Relaxed structures: Pnma SrH2(001) on P63mc ZnS(10-10) [4H polytype]

2 cells of SrH2(001) on 1 of ZnS(10-10), with [010] along [1-210]; the film is strained by −0.9% and −1.7% in the plane and +0.9% along its normal. The learned potential PET-MAD placed the film on the substrate, for up to three pairs of terminations. DFT then relaxed up to 6 Å on each side of the interface, with the rest of the substrate held and the rest of the film rigid, and the same atoms of each slab alone.

The strained slab of Pnma SrH2(001) alone (40 H and 20 Sr atoms), relaxed in r2SCAN+rVV10:
60
Lattice="3.7959 0 0 0 12.425 0 0 0 30.24" pbc="T T F"
H 1.895 3.483 6.685
H 1.896 9.696 6.684
Sr 3.793 2.117 7.12
Sr 3.793 8.329 7.119
H 3.793 5.936 7.154
H 3.793 12.148 7.154
H 1.895 1.411 8.365
H 1.895 7.624 8.365
Sr 1.895 5.229 8.553
Sr 1.895 11.442 8.553
H 3.792 3.472 9.162
H 3.792 9.684 9.161
H 3.792 0.375 10.122
H 3.792 6.588 10.122
Sr 1.894 2.141 10.645
Sr 1.894 8.354 10.645
H 1.893 4.573 10.911
H 1.893 10.786 10.911
H 3.793 2.731 11.961
H 3.793 8.943 11.961
Sr 3.791 5.146 12.276
Sr 3.791 11.358 12.276
H 1.896 0.718 12.751
H 1.896 6.931 12.751
H 1.894 3.825 13.802
H 1.894 10.037 13.802
Sr 3.791 2.041 14.276
Sr 3.791 8.254 14.276
H 3.792 5.836 14.594
H 3.792 12.049 14.594
H 1.893 1.458 15.633
H 1.893 7.671 15.633
Sr 1.895 5.255 15.951
Sr 1.895 11.467 15.951
H 3.79 3.47 16.427
H 3.79 9.682 16.427
H 3.791 0.365 17.478
H 3.791 6.577 17.478
Sr 1.895 2.147 17.954
Sr 1.895 8.36 17.954
H 1.893 4.564 18.27
H 1.893 10.777 18.27
H 3.793 2.723 19.296
H 3.793 8.935 19.296
Sr 3.791 5.149 19.586
Sr 3.791 11.361 19.586
H 1.894 0.704 20.062
H 1.894 6.916 20.062
H 1.89 3.815 21.066
H 1.89 10.027 21.066
Sr 3.793 2.063 21.673
Sr 3.793 8.275 21.673
H 3.792 5.886 21.851
H 3.792 12.099 21.851
H 1.893 1.347 23.031
H 1.893 7.56 23.031
Sr 1.897 5.171 23.117
Sr 1.897 11.384 23.117
H 0.004 3.821 23.524
H 0.004 10.034 23.524
